Relaxed crystal structures

RbCdAuS2 (Pcca), relaxed in r2SCAN+rVV10:
{"group": "Pcca", "cell": {"a": 13.79, "b": 5.62, "c": 6.871}, "sites": [["Rb", "4c", 0, 0.2868, 0.25], ["Cd", "4d", 0.25, 0, 0.0904], ["Au", "4e", 0.25, 0.5, 0.3462], ["S", "8f", 0.1343, 0.2019, 0.8419]]}

RbLiAu2S2 (Cmme), relaxed in r2SCAN+rVV10:
{"group": "Cmme", "cell": {"a": 6.378, "b": 6.621, "c": 13.084}, "sites": [["Li", "4a", 0.25, 0, 0], ["S", "4g", 0, 0.25, 0.0733], ["Au", "8n", 0.2648, 0.25, 0.1961], ["S", "4g", 0, 0.25, 0.665], ["Rb", "4g", 0, 0.25, 0.4081]]}

RbPdAuS2 (C2/m), relaxed in r2SCAN+rVV10:
{"group": "C2/m", "cell": {"a": 7.129, "b": 13.778, "c": 5.672, "beta": 118.13}, "sites": [["Rb", "4g", 0, 0.3236, 0], ["Pd", "2a", 0, 0, 0], ["Pd", "2d", 0, 0.5, 0.5], ["Au", "4h", 0, 0.1076, 0.5], ["S", "8j", 0.226, 0.1161, 0.3137]]}

RbNiAuS2 (C2/m), relaxed in r2SCAN+rVV10:
{"group": "C2/m", "cell": {"a": 6.963, "b": 14.099, "c": 5.482, "beta": 119.94}, "sites": [["Rb", "4g", 0, 0.3129, 0], ["Ni", "2a", 0, 0, 0], ["Ni", "2d", 0, 0.5, 0.5], ["Au", "4h", 0, 0.1019, 0.5], ["S", "8j", 0.2308, 0.1059, 0.3072]]}

RbPtAuS2 (C2/m), relaxed in r2SCAN+rVV10:
{"group": "C2/m", "cell": {"a": 6.995, "b": 13.216, "c": 5.951, "beta": 117.54}, "sites": [["Rb", "4g", 0, 0.3352, 0], ["Pt", "2a", 0, 0, 0], ["Pt", "2d", 0, 0.5, 0.5], ["Au", "4h", 0, 0.1146, 0.5], ["S", "8j", 0.2202, 0.1182, 0.3059]]}

RbPdAuS2 (Fddd), no spin, relaxed in r2SCAN+rVV10:
{"group": "Fddd", "origin": 1, "cell": {"a": 6.674, "b": 11.107, "c": 26.5}, "sites": [["Rb", "16g", 0, 0, 0.0805], ["Pd", "16g", 0, 0, 0.2504], ["Au", "16g", 0, 0, 0.4434], ["S", "32h", 0.4977, 0.207, 0.0603]]}
